Relaxed structures from a DFT study of Si at the coincidence interface of Mo(110) with N-terminated TiN(111)

They can include metastable forms and reference structures, such as a clean host or a free molecule. Learned potentials proposed many of the starting structures, and made any amorphous part.

A slab (Mo83N52SiTi39), relaxed in r2SCAN with the first 40 atoms held:
175
Lattice="7.2762 2.5725 0 -1.819 12.8626 0 0 0 32.88" pbc="T T F"
Ti 1.447 0.794 12.41
Ti 2.827 3.326 12.444
Ti 5.783 3.336 12.438
Ti 1.125 11.125 12.406
Ti 4.052 11.103 12.439
Ti 2.544 13.684 12.387
Ti 5.472 13.695 12.376
Ti -0.108 3.313 12.483
Ti 4.223 5.902 12.506
Ti -0.28 8.522 12.495
Ti 5.615 8.504 12.55
Ti 1.272 5.947 12.568
Ti 2.655 8.497 12.605
N 1.364 2.379 13.618
N 4.292 2.438 13.577
N 1.12 12.862 13.637
N 5.439 15.36 13.578
N 2.763 4.922 13.72
N 5.657 4.893 13.733
N -0.326 10.363 13.742
N 4.077 12.933 13.737
N -0.099 4.889 13.768
N 4.308 7.502 13.803
N 2.532 10.395 13.789
N 5.403 10.395 13.829
N 1.118 7.726 13.937
Mo 1.327 3.854 15.044
Mo 4.039 3.883 15.068
Mo 5.771 6.43 15.09
Mo 2.882 6.502 15.072
Mo 1.113 11.383 15.127
Mo 5.624 13.909 15.115
Mo 2.06 1.147 15.241
Mo 6.667 3.719 15.226
Mo -0.511 8.806 15.199
Mo 3.935 11.397 15.161
Mo 2.918 13.994 15.183
Mo 0.17 6.25 15.302
Mo 4.79 8.903 15.285
Mo 2.164 9.014 15.379
Si -0.138 3.404 5.493
N 1.234 2.615 6.428
N 4.292 2.542 6.487
N -0.156 4.94 6.483
N 5.819 5.166 6.46
N -0.303 10.2 6.529
N 1.075 12.82 6.494
N 4.032 12.777 6.512
N 2.777 5.088 6.601
N 1.228 7.614 6.57
N 4.196 7.636 6.632
N 2.631 10.199 6.555
N 5.586 10.182 6.559
N 5.421 15.39 6.551
Ti 2.807 1.663 7.228
Ti 4.285 4.231 7.297
Ti -0.233 6.756 7.34
Ti -0.377 11.905 7.307
Ti 2.545 11.924 7.301
Ti 5.502 11.911 7.328
Ti 3.935 14.471 7.295
Ti 2.7 6.81 7.416
Ti 1.155 9.343 7.356
Ti 4.095 9.374 7.392
Ti -0.086 1.549 7.489
Ti 1.393 4.265 7.552
Ti 5.582 6.84 7.566
N 1.432 0.82 8.778
N 2.825 3.373 8.808
N 5.754 3.392 8.799
N 1.148 11.064 8.819
N 4.09 11.05 8.85
N 5.492 13.634 8.806
N 2.549 13.658 8.773
N -0.109 3.377 8.918
N 1.284 5.928 8.882
N 4.235 5.934 8.89
N -0.248 8.477 8.863
N 2.688 8.49 8.9
N 5.644 8.49 8.892
Ti 4.316 2.502 9.949
Ti 1.097 12.787 9.949
Ti 1.379 2.487 10.008
Ti 5.717 5.068 10.041
Ti -0.31 10.197 9.985
Ti 2.633 10.2 10.027
Ti 4.029 12.775 9.963
Ti 5.443 15.337 9.981
Ti -0.159 5.071 10.115
Ti 2.79 5.083 10.055
Ti 1.242 7.627 10.09
Ti 4.168 7.654 10.12
Ti 5.589 10.195 10.05
N -0.061 1.629 11.211
N 2.883 1.638 11.177
N 4.273 4.2 11.241
N -0.342 11.929 11.176
N 2.586 11.937 11.2
N 5.522 11.934 11.236
N 3.99 14.501 11.17
N 1.336 4.21 11.289
N -0.213 6.789 11.338
N 2.725 6.785 11.348
N 5.669 6.778 11.316
N 1.19 9.358 11.29
N 4.115 9.36 11.332
Mo 2.981 2.505 17.338
Mo 5.728 2.487 17.34
Mo 0.258 2.51 17.375
Mo 2.098 5.073 17.388
Mo 4.807 5.09 17.383
Mo -0.623 12.755 17.373
Mo 2.094 12.762 17.407
Mo 4.815 12.761 17.417
Mo -0.646 5.048 17.468
Mo 1.176 7.622 17.494
Mo 3.908 7.618 17.484
Mo 0.255 10.207 17.453
Mo 3 10.228 17.52
Mo 5.719 10.215 17.493
Mo 2.083 1.206 19.626
Mo 1.2 3.771 19.637
Mo 3.923 3.774 19.625
Mo 6.642 3.776 19.618
Mo 2.977 14.069 19.646
Mo 0.275 6.336 19.681
Mo 3.008 6.34 19.663
Mo 5.739 6.335 19.655
Mo -0.659 8.915 19.677
Mo 2.079 8.92 19.694
Mo 4.817 8.91 19.697
Mo -1.579 11.501 19.652
Mo 1.145 11.498 19.662
Mo 3.882 11.501 19.678
Mo 0.26 2.483 21.86
Mo 2.983 2.487 21.876
Mo 5.709 2.481 21.882
Mo 2.092 5.045 21.887
Mo -0.637 5.054 21.89
Mo 4.813 5.054 21.865
Mo 1.181 7.628 21.895
Mo 3.909 7.627 21.897
Mo 0.266 10.217 21.884
Mo 2.995 10.207 21.887
Mo 5.723 10.215 21.902
Mo -0.653 12.787 21.864
Mo 2.085 12.803 21.881
Mo 4.815 12.79 21.886
Mo 2.106 1.188 24.099
Mo 1.192 3.776 24.109
Mo 3.938 3.761 24.126
Mo 6.641 3.789 24.051
Mo 0.268 6.344 24.138
Mo 3.002 6.344 24.139
Mo 5.744 6.344 24.149
Mo -0.662 8.915 24.116
Mo 4.807 8.914 24.143
Mo -1.576 11.526 24.124
Mo 1.159 11.484 24.06
Mo 3.866 11.509 24.133
Mo 2.994 14.068 24.146
Mo 2.065 8.919 24.155
Mo 0.354 2.428 26.228
Mo 3.063 2.565 26.185
Mo 4.876 5.05 26.21
Mo 2.111 5.06 26.233
Mo 0.165 10.248 26.237
Mo 2.927 10.215 26.214
Mo 5.693 10.197 26.236
Mo 4.74 12.676 26.203
Mo -0.634 5.047 26.259
Mo 1.169 7.639 26.258
Mo 3.907 7.629 26.257
Mo 0.586 12.748 26.398
Mo 5.351 15.371 26.408

A slab (Mo83N52SiTi39), relaxed in r2SCAN with the first 40 atoms held:
175
Lattice="7.2762 2.5725 0 -1.819 12.8626 0 0 0 32.88" pbc="T T F"
Ti 1.447 0.794 12.41
Ti 2.827 3.326 12.444
Ti 5.783 3.336 12.438
Ti 1.125 11.125 12.406
Ti 4.052 11.103 12.439
Ti 2.544 13.684 12.387
Ti 5.472 13.695 12.376
Ti -0.108 3.313 12.483
Ti 4.223 5.902 12.506
Ti -0.28 8.522 12.495
Ti 5.615 8.504 12.55
Ti 1.272 5.947 12.568
Ti 2.655 8.497 12.605
N 1.364 2.379 13.618
N 4.292 2.438 13.577
N 1.12 12.862 13.637
N 5.439 15.36 13.578
N 2.763 4.922 13.72
N 5.657 4.893 13.733
N -0.326 10.363 13.742
N 4.077 12.933 13.737
N -0.099 4.889 13.768
N 4.308 7.502 13.803
N 2.532 10.395 13.789
N 5.403 10.395 13.829
N 1.118 7.726 13.937
Mo 1.327 3.854 15.044
Mo 4.039 3.883 15.068
Mo 5.771 6.43 15.09
Mo 2.882 6.502 15.072
Mo 1.113 11.383 15.127
Mo 5.624 13.909 15.115
Mo 2.06 1.147 15.241
Mo 6.667 3.719 15.226
Mo -0.511 8.806 15.199
Mo 3.935 11.397 15.161
Mo 2.918 13.994 15.183
Mo 0.17 6.25 15.302
Mo 4.79 8.903 15.285
Mo 2.164 9.014 15.379
Si 1.159 11.021 5.48
N 1.126 12.603 6.415
N 1.385 2.486 6.504
N 4.304 2.472 6.488
N 5.698 5.086 6.538
N 5.568 10.219 6.549
N -0.174 10.255 6.457
N 2.514 10.273 6.458
N -0.172 5.077 6.572
N 2.765 5.085 6.551
N 1.23 7.655 6.634
N 4.155 7.67 6.572
N 4.056 12.757 6.561
N 5.464 15.342 6.551
Ti 2.841 1.572 7.216
Ti -0.108 1.643 7.309
Ti 1.308 4.193 7.334
Ti 4.231 4.189 7.308
Ti 4.087 9.369 7.316
Ti 5.559 11.927 7.31
Ti 3.956 14.498 7.313
Ti -0.245 6.755 7.401
Ti 2.714 6.765 7.399
Ti 5.634 6.784 7.363
Ti 2.663 11.946 7.527
Ti -0.434 11.957 7.493
Ti 1.188 9.254 7.566
N 1.458 0.78 8.778
N -0.116 3.358 8.847
N 2.822 3.369 8.819
N 5.765 3.364 8.804
N 4.091 11.055 8.832
N 2.552 13.641 8.778
N 5.515 13.623 8.814
N 1.284 5.928 8.899
N 4.212 5.94 8.875
N -0.258 8.5 8.871
N 2.691 8.511 8.885
N 5.62 8.505 8.881
N 1.17 11.055 8.891
Ti 1.373 2.453 9.947
Ti 4.319 2.473 9.95
Ti 2.755 5.045 10.004
Ti 5.698 5.054 9.983
Ti -0.29 10.207 10.048
Ti 5.585 10.211 10.043
Ti 1.116 12.77 10.011
Ti 4.066 12.792 10.002
Ti 5.436 15.357 9.984
Ti -0.169 5.061 10.059
Ti 1.245 7.617 10.126
Ti 4.167 7.648 10.084
Ti 2.649 10.198 10.07
N -0.068 1.638 11.199
N 2.875 1.648 11.178
N 4.269 4.203 11.222
N -0.346 11.94 11.194
N 2.6 11.94 11.224
N 3.989 14.512 11.179
N 1.324 4.201 11.265
N -0.218 6.774 11.333
N 2.731 6.767 11.336
N 5.666 6.769 11.291
N 4.126 9.349 11.333
N 1.2 9.354 11.308
N 5.528 11.928 11.255
Mo 2.982 2.507 17.337
Mo 5.729 2.489 17.34
Mo 0.259 2.512 17.374
Mo 2.1 5.075 17.389
Mo 4.808 5.091 17.384
Mo -0.622 12.756 17.374
Mo 2.095 12.763 17.407
Mo 4.816 12.763 17.417
Mo -0.644 5.048 17.469
Mo 1.177 7.623 17.495
Mo 3.91 7.619 17.484
Mo 0.255 10.208 17.453
Mo 3.001 10.229 17.519
Mo 5.72 10.216 17.492
Mo 2.084 1.207 19.626
Mo 1.202 3.772 19.638
Mo 3.924 3.776 19.625
Mo 6.643 3.778 19.619
Mo 2.978 14.071 19.646
Mo 0.276 6.338 19.682
Mo 3.01 6.342 19.664
Mo 5.741 6.337 19.656
Mo -0.658 8.917 19.678
Mo 2.08 8.922 19.694
Mo 4.818 8.912 19.697
Mo -1.578 11.503 19.652
Mo 1.147 11.5 19.662
Mo 3.883 11.503 19.678
Mo 0.263 2.486 21.863
Mo 2.984 2.49 21.877
Mo 5.711 2.485 21.882
Mo 2.095 5.048 21.887
Mo -0.635 5.057 21.89
Mo 4.815 5.058 21.865
Mo 1.183 7.631 21.895
Mo 3.912 7.63 21.897
Mo 0.269 10.22 21.882
Mo 2.997 10.211 21.889
Mo 5.726 10.218 21.902
Mo -0.651 12.789 21.865
Mo 2.087 12.807 21.882
Mo 4.817 12.793 21.886
Mo 6.642 3.792 24.05
Mo 2.105 1.186 24.107
Mo 1.196 3.78 24.111
Mo 3.94 3.765 24.126
Mo 0.273 6.348 24.139
Mo 3.007 6.349 24.139
Mo 5.749 6.348 24.149
Mo -0.658 8.919 24.115
Mo 4.812 8.919 24.144
Mo -1.577 11.523 24.116
Mo 1.161 11.487 24.062
Mo 3.867 11.513 24.134
Mo 2.993 14.07 24.146
Mo 2.069 8.923 24.155
Mo 0.363 2.443 26.232
Mo 3.072 2.582 26.191
Mo 2.118 5.069 26.236
Mo 4.883 5.055 26.211
Mo 2.934 10.219 26.214
Mo 5.7 10.206 26.234
Mo 0.174 10.263 26.233
Mo 4.748 12.694 26.197
Mo -0.628 5.053 26.26
Mo 1.174 7.645 26.258
Mo 3.913 7.634 26.258
Mo 0.608 12.763 26.404
Mo 5.373 15.386 26.402

A slab (Mo83N52SiTi39), relaxed in r2SCAN with the first 40 atoms held:
175
Lattice="7.2762 2.5725 0 -1.819 12.8626 0 0 0 32.88" pbc="T T F"
Ti 1.447 0.794 12.41
Ti 2.827 3.326 12.444
Ti 5.783 3.336 12.438
Ti 1.125 11.125 12.406
Ti 4.052 11.103 12.439
Ti 2.544 13.684 12.387
Ti 5.472 13.695 12.376
Ti -0.108 3.313 12.483
Ti 4.223 5.902 12.506
Ti -0.28 8.522 12.495
Ti 5.615 8.504 12.55
Ti 1.272 5.947 12.568
Ti 2.655 8.497 12.605
N 1.364 2.379 13.618
N 4.292 2.438 13.577
N 1.12 12.862 13.637
N 5.439 15.36 13.578
N 2.763 4.922 13.72
N 5.657 4.893 13.733
N -0.326 10.363 13.742
N 4.077 12.933 13.737
N -0.099 4.889 13.768
N 4.308 7.502 13.803
N 2.532 10.395 13.789
N 5.403 10.395 13.829
N 1.118 7.726 13.937
Mo 1.327 3.854 15.044
Mo 4.039 3.883 15.068
Mo 5.771 6.43 15.09
Mo 2.882 6.502 15.072
Mo 1.113 11.383 15.127
Mo 5.624 13.909 15.115
Mo 2.06 1.147 15.241
Mo 6.667 3.719 15.226
Mo -0.511 8.806 15.199
Mo 3.935 11.397 15.161
Mo 2.918 13.994 15.183
Mo 0.17 6.25 15.302
Mo 4.79 8.903 15.285
Mo 2.164 9.014 15.379
Si 2.705 6.796 5.469
N 4.301 2.541 6.501
N 1.364 2.55 6.517
N 5.686 5.111 6.532
N 2.745 5.259 6.498
N 1.375 7.544 6.524
N 4.028 7.564 6.514
N -0.279 10.174 6.526
N 2.647 10.177 6.547
N 1.1 12.785 6.504
N 4.042 12.772 6.516
N 5.434 15.373 6.502
N -0.189 5.084 6.562
N 5.586 10.17 6.561
Ti -0.098 1.634 7.302
Ti 2.836 1.633 7.287
Ti 1.292 4.223 7.337
Ti 4.23 4.22 7.302
Ti 1.176 9.342 7.344
Ti -0.376 11.91 7.287
Ti 2.562 11.921 7.313
Ti 5.504 11.913 7.33
Ti 3.956 14.495 7.281
Ti -0.226 6.773 7.387
Ti 5.628 6.78 7.36
Ti 4.105 9.351 7.367
Ti 2.716 6.795 7.881
N 1.43 0.801 8.781
N -0.119 3.38 8.841
N 2.816 3.402 8.815
N 5.761 3.381 8.794
N 1.161 11.048 8.818
N 4.098 11.047 8.843
N 2.553 13.648 8.781
N 5.499 13.631 8.796
N 1.266 5.927 8.937
N 4.228 5.94 8.912
N -0.225 8.473 8.861
N 2.695 8.503 8.932
N 5.616 8.492 8.878
Ti 1.371 2.467 9.951
Ti 4.322 2.478 9.952
Ti 5.698 5.064 9.98
Ti -0.308 10.203 9.984
Ti 2.643 10.189 10.028
Ti 1.103 12.769 9.956
Ti 4.033 12.775 9.966
Ti 5.437 15.347 9.953
Ti 2.767 5.022 10.093
Ti -0.155 5.079 10.066
Ti 5.592 10.211 10.05
Ti 1.221 7.65 10.171
Ti 4.206 7.665 10.165
N -0.063 1.63 11.193
N 2.872 1.639 11.168
N 4.283 4.196 11.238
N -0.347 11.935 11.17
N 2.589 11.94 11.205
N 5.526 11.936 11.237
N 3.992 14.502 11.163
N 1.318 4.194 11.287
N -0.225 6.779 11.349
N 5.68 6.764 11.317
N 1.19 9.372 11.308
N 4.12 9.368 11.344
N 2.733 6.777 11.359
Mo 2.981 2.505 17.338
Mo 5.729 2.487 17.341
Mo 0.258 2.51 17.375
Mo 2.099 5.073 17.388
Mo 4.807 5.09 17.383
Mo -0.624 12.754 17.373
Mo 2.094 12.762 17.406
Mo 4.815 12.761 17.417
Mo -0.646 5.047 17.469
Mo 1.176 7.621 17.494
Mo 3.908 7.617 17.484
Mo 0.255 10.206 17.454
Mo 2.999 10.227 17.519
Mo 5.718 10.214 17.492
Mo 2.083 1.205 19.626
Mo 1.2 3.769 19.638
Mo 3.922 3.773 19.626
Mo 6.641 3.775 19.618
Mo 2.976 14.068 19.645
Mo 0.274 6.335 19.681
Mo 3.007 6.338 19.664
Mo 5.739 6.334 19.655
Mo -0.66 8.914 19.677
Mo 2.077 8.918 19.694
Mo 4.816 8.909 19.696
Mo -1.58 11.5 19.652
Mo 1.145 11.497 19.662
Mo 3.881 11.5 19.678
Mo 0.258 2.481 21.86
Mo 2.982 2.486 21.875
Mo 5.708 2.478 21.882
Mo 2.091 5.043 21.887
Mo -0.64 5.052 21.89
Mo 4.812 5.051 21.866
Mo 1.178 7.625 21.895
Mo 3.907 7.624 21.897
Mo 0.265 10.215 21.884
Mo 2.993 10.204 21.887
Mo 5.721 10.213 21.901
Mo -0.654 12.785 21.864
Mo 2.084 12.8 21.881
Mo 4.814 12.788 21.886
Mo 2.104 1.187 24.097
Mo 1.188 3.774 24.109
Mo 3.936 3.758 24.127
Mo 6.639 3.787 24.051
Mo 0.265 6.341 24.138
Mo 2.999 6.341 24.138
Mo 5.741 6.342 24.149
Mo -0.665 8.912 24.115
Mo 4.804 8.911 24.143
Mo -1.577 11.523 24.123
Mo 1.156 11.482 24.06
Mo 3.863 11.506 24.131
Mo 2.993 14.065 24.145
Mo 2.061 8.916 24.154
Mo 0.349 2.424 26.226
Mo 3.056 2.56 26.183
Mo 4.872 5.048 26.21
Mo 2.108 5.057 26.233
Mo 0.159 10.244 26.237
Mo 2.924 10.212 26.213
Mo 5.689 10.194 26.235
Mo 4.733 12.673 26.201
Mo -0.637 5.044 26.259
Mo 1.165 7.637 26.257
Mo 3.903 7.627 26.257
Mo 0.576 12.744 26.396
Mo 5.341 15.367 26.407

A slab (Mo82N52SiTi39), relaxed in r2SCAN with the first 40 atoms held:
174
Lattice="7.2762 2.5725 0 -1.819 12.8626 0 0 0 32.88" pbc="T T F"
Ti 1.447 0.794 12.41
Ti 2.827 3.326 12.444
Ti 5.783 3.336 12.438
Ti 1.125 11.125 12.406
Ti 4.052 11.103 12.439
Ti 2.544 13.684 12.387
Ti 5.472 13.695 12.376
Ti -0.108 3.313 12.483
Ti 4.223 5.902 12.506
Ti -0.28 8.522 12.495
Ti 5.615 8.504 12.55
Ti 1.272 5.947 12.568
Ti 2.655 8.497 12.605
N 1.364 2.379 13.618
N 4.292 2.438 13.577
N 1.12 12.862 13.637
N 5.439 15.36 13.578
N 2.763 4.922 13.72
N 5.657 4.893 13.733
N -0.326 10.363 13.742
N 4.077 12.933 13.737
N -0.099 4.889 13.768
N 4.308 7.502 13.803
N 2.532 10.395 13.789
N 5.403 10.395 13.829
N 1.118 7.726 13.937
Mo 1.327 3.854 15.044
Mo 4.039 3.883 15.068
Mo 5.771 6.43 15.09
Mo 2.882 6.502 15.072
Mo 1.113 11.383 15.127
Mo 5.624 13.909 15.115
Mo 2.06 1.147 15.241
Mo 6.667 3.719 15.226
Mo -0.511 8.806 15.199
Mo 3.935 11.397 15.161
Mo 2.918 13.994 15.183
Mo 0.17 6.25 15.302
Mo 4.79 8.903 15.285
Mo 2.164 9.014 15.379
N 1.363 2.516 6.519
N 4.303 2.508 6.506
N 5.698 5.094 6.538
N -0.303 10.194 6.532
N 1.09 12.778 6.503
N 4.032 12.771 6.515
N 5.425 15.36 6.5
N -0.176 5.084 6.577
N 2.76 5.092 6.558
N 1.23 7.635 6.587
N 4.165 7.645 6.587
N 2.636 10.193 6.555
N 5.572 10.198 6.574
Ti -0.105 1.63 7.283
Ti 2.834 1.625 7.273
Ti 1.299 4.21 7.33
Ti 4.235 4.208 7.303
Ti -0.384 11.911 7.28
Ti 2.557 11.912 7.297
Ti 5.499 11.915 7.321
Ti 3.953 14.485 7.273
Ti -0.235 6.781 7.385
Ti 2.702 6.784 7.378
Ti 5.639 6.786 7.359
Ti 1.163 9.346 7.35
Ti 4.104 9.349 7.372
N 1.431 0.797 8.807
N 2.82 3.378 8.849
N 5.766 3.375 8.823
N 1.158 11.055 8.845
N 2.554 13.647 8.806
N 5.497 13.635 8.82
N -0.118 3.372 8.877
N 1.287 5.933 8.917
N 4.218 5.938 8.901
N -0.246 8.486 8.899
N 2.691 8.491 8.92
N 5.625 8.498 8.921
N 4.093 11.053 8.874
Ti 1.372 2.464 9.946
Ti 5.44 15.339 9.949
Ti 4.321 2.474 9.95
Ti 5.705 5.049 9.968
Ti 2.761 5.056 10.002
Ti -0.303 10.201 9.984
Ti 2.642 10.196 10.018
Ti 1.105 12.768 9.954
Ti 4.034 12.773 9.964
Ti -0.167 5.066 10.06
Ti 1.248 7.634 10.095
Ti 4.177 7.643 10.088
Ti 5.59 10.205 10.05
N -0.066 1.634 11.197
N 2.874 1.64 11.173
N 4.272 4.204 11.227
N -0.345 11.934 11.176
N 2.589 11.936 11.207
N 5.525 11.936 11.243
N 3.993 14.505 11.169
N 1.328 4.204 11.273
N -0.211 6.778 11.333
N 2.729 6.773 11.337
N 5.67 6.769 11.3
N 1.194 9.359 11.295
N 4.12 9.353 11.33
Mo 2.982 2.51 17.34
Mo 5.731 2.489 17.34
Mo 0.259 2.513 17.375
Mo 2.1 5.077 17.384
Mo 4.807 5.093 17.381
Mo -0.622 12.755 17.378
Mo 2.093 12.761 17.405
Mo 4.815 12.761 17.42
Mo -0.646 5.049 17.474
Mo 1.179 7.627 17.498
Mo 3.909 7.62 17.481
Mo 0.252 10.207 17.453
Mo 3 10.229 17.52
Mo 5.722 10.215 17.49
Mo 2.086 1.207 19.62
Mo 1.2 3.769 19.641
Mo 3.926 3.776 19.619
Mo 6.643 3.78 19.611
Mo 5.739 6.34 19.65
Mo 2.979 14.067 19.644
Mo 0.279 6.338 19.68
Mo 3.009 6.342 19.667
Mo -0.657 8.922 19.68
Mo 2.076 8.924 19.697
Mo 4.817 8.92 19.706
Mo -1.576 11.499 19.653
Mo 1.153 11.501 19.67
Mo 3.883 11.498 19.667
Mo 0.268 2.485 21.856
Mo 2.995 2.493 21.866
Mo 5.708 2.487 21.877
Mo 4.826 5.05 21.879
Mo -0.631 5.055 21.882
Mo 2.096 5.05 21.876
Mo 1.182 7.635 21.9
Mo 3.91 7.629 21.887
Mo 0.275 10.229 21.904
Mo 2.99 10.224 21.914
Mo 5.724 10.216 21.896
Mo -0.65 12.793 21.856
Mo 2.083 12.791 21.882
Mo 4.807 12.784 21.881
Mo 2.107 1.206 24.077
Mo 1.17 3.766 24.113
Mo 3.893 3.763 24.119
Mo 6.648 3.751 24.116
Mo 0.279 6.339 24.137
Mo 3.002 6.338 24.128
Mo 5.72 6.349 24.127
Mo -0.623 8.926 24.129
Mo 2.103 8.925 24.143
Mo 4.83 8.925 24.122
Mo -1.559 11.485 24.07
Mo 2.985 14.065 24.12
Mo 1.156 11.541 24.186
Mo 3.884 11.532 24.156
Mo 0.263 2.461 26.209
Mo 2.965 2.491 26.209
Mo 5.723 2.553 26.17
Mo 4.815 5.069 26.242
Mo 0.262 10.165 26.18
Mo 3.063 10.151 26.227
Mo 5.707 10.199 26.24
Si -0.69 12.765 26.186
Mo 4.899 12.883 26.189
Mo 2.12 4.992 26.25
Mo -0.647 5.065 26.252
Mo 1.16 7.599 26.252
Mo 3.891 7.641 26.262

A slab (Mo82N52SiTi39), relaxed in r2SCAN with the first 40 atoms held:
174
Lattice="7.2762 2.5725 0 -1.819 12.8626 0 0 0 32.88" pbc="T T F"
Ti 1.447 0.794 12.41
Ti 2.827 3.326 12.444
Ti 5.783 3.336 12.438
Ti 1.125 11.125 12.406
Ti 4.052 11.103 12.439
Ti 2.544 13.684 12.387
Ti 5.472 13.695 12.376
Ti -0.108 3.313 12.483
Ti 4.223 5.902 12.506
Ti -0.28 8.522 12.495
Ti 5.615 8.504 12.55
Ti 1.272 5.947 12.568
Ti 2.655 8.497 12.605
N 1.364 2.379 13.618
N 4.292 2.438 13.577
N 1.12 12.862 13.637
N 5.439 15.36 13.578
N 2.763 4.922 13.72
N 5.657 4.893 13.733
N -0.326 10.363 13.742
N 4.077 12.933 13.737
N -0.099 4.889 13.768
N 4.308 7.502 13.803
N 2.532 10.395 13.789
N 5.403 10.395 13.829
N 1.118 7.726 13.937
Mo 1.327 3.854 15.044
Mo 4.039 3.883 15.068
Mo 5.771 6.43 15.09
Mo 2.882 6.502 15.072
Mo 1.113 11.383 15.127
Mo 5.624 13.909 15.115
Mo 2.06 1.147 15.241
Mo 6.667 3.719 15.226
Mo -0.511 8.806 15.199
Mo 3.935 11.397 15.161
Mo 2.918 13.994 15.183
Mo 0.17 6.25 15.302
Mo 4.79 8.903 15.285
Mo 2.164 9.014 15.379
N 1.363 2.517 6.519
N 4.303 2.508 6.507
N 5.698 5.094 6.538
N -0.303 10.194 6.533
N 1.09 12.778 6.503
N 4.032 12.771 6.515
N 5.425 15.36 6.5
N -0.176 5.084 6.577
N 2.76 5.092 6.558
N 1.231 7.635 6.587
N 4.165 7.645 6.587
N 2.635 10.193 6.555
N 5.572 10.198 6.574
Ti -0.105 1.63 7.283
Ti 2.834 1.625 7.273
Ti 1.299 4.21 7.331
Ti 4.235 4.208 7.304
Ti 1.163 9.346 7.35
Ti -0.384 11.912 7.28
Ti 2.557 11.912 7.297
Ti 5.499 11.915 7.321
Ti 3.952 14.485 7.273
Ti -0.235 6.781 7.384
Ti 2.702 6.784 7.379
Ti 5.639 6.787 7.36
Ti 4.104 9.35 7.372
N 1.431 0.797 8.807
N 2.82 3.378 8.849
N 5.766 3.375 8.822
N 1.159 11.055 8.845
N 2.554 13.647 8.806
N 5.497 13.635 8.82
N -0.118 3.372 8.877
N 1.287 5.933 8.917
N 4.218 5.938 8.901
N -0.246 8.485 8.899
N 2.691 8.492 8.92
N 5.625 8.498 8.921
N 4.093 11.053 8.873
Ti 1.373 2.463 9.946
Ti 5.439 15.339 9.949
Ti 4.321 2.474 9.951
Ti 5.705 5.049 9.968
Ti 2.761 5.055 10.002
Ti -0.303 10.201 9.984
Ti 2.642 10.196 10.017
Ti 5.59 10.205 10.05
Ti 1.106 12.769 9.954
Ti 4.034 12.773 9.965
Ti -0.167 5.066 10.059
Ti 1.248 7.634 10.094
Ti 4.177 7.643 10.089
N -0.066 1.633 11.197
N 2.874 1.64 11.173
N 4.273 4.204 11.227
N -0.345 11.934 11.176
N 2.589 11.935 11.207
N 5.526 11.935 11.243
N 3.994 14.505 11.169
N 1.328 4.203 11.272
N -0.211 6.778 11.333
N 2.729 6.773 11.337
N 5.67 6.769 11.3
N 1.194 9.359 11.295
N 4.12 9.353 11.329
Mo 2.981 2.513 17.338
Mo 5.729 2.493 17.344
Mo 0.258 2.513 17.379
Mo 2.1 5.078 17.389
Mo 4.809 5.095 17.38
Mo -0.623 12.757 17.377
Mo 2.093 12.766 17.409
Mo 4.812 12.765 17.415
Mo -0.643 5.048 17.468
Mo 1.179 7.626 17.493
Mo 3.911 7.623 17.483
Mo 0.25 10.212 17.452
Mo 2.994 10.233 17.514
Mo 5.719 10.22 17.492
Mo 2.084 1.212 19.624
Mo 1.196 3.771 19.643
Mo 3.924 3.776 19.628
Mo 6.64 3.783 19.614
Mo 2.975 14.08 19.634
Mo 0.273 6.345 19.683
Mo 3.007 6.338 19.665
Mo 5.738 6.34 19.657
Mo -0.66 8.924 19.672
Mo 2.076 8.93 19.693
Mo 4.812 8.913 19.687
Mo -1.579 11.51 19.652
Mo 1.148 11.509 19.669
Mo 3.886 11.51 19.679
Mo 0.274 2.49 21.873
Mo 2.993 2.495 21.881
Mo 5.718 2.492 21.899
Mo -0.636 5.062 21.885
Mo 2.099 5.06 21.878
Mo 4.823 5.058 21.876
Mo 1.18 7.635 21.887
Mo 3.907 7.645 21.896
Mo 0.264 10.238 21.88
Mo 2.993 10.215 21.884
Mo 5.719 10.22 21.889
Mo -0.66 12.801 21.867
Mo 2.071 12.802 21.883
Mo 4.792 12.794 21.872
Mo 2.107 1.193 24.129
Mo 1.174 3.78 24.123
Mo 3.896 3.784 24.134
Mo 6.63 3.784 24.12
Mo 0.281 6.345 24.131
Mo 3.004 6.357 24.132
Mo 5.721 6.367 24.131
Mo -0.67 8.908 24.065
Mo 4.819 8.944 24.129
Mo 2.059 8.953 24.145
Mo -1.534 11.474 24.132
Mo 1.17 11.512 24.092
Mo 3.86 11.533 24.137
Mo 2.993 14.063 24.143
Mo 0.296 2.537 26.229
Mo 2.971 2.545 26.213
Mo 5.775 2.541 26.193
Mo 1.181 7.634 26.215
Si 0.221 10.13 26.204
Mo 2.971 10.162 26.196
Mo 5.737 10.271 26.226
Mo -0.666 12.701 26.16
Mo 4.821 12.806 26.185
Mo -0.646 5.104 26.253
Mo 2.132 5.054 26.264
Mo 4.846 5.093 26.254
Mo 3.905 7.696 26.253
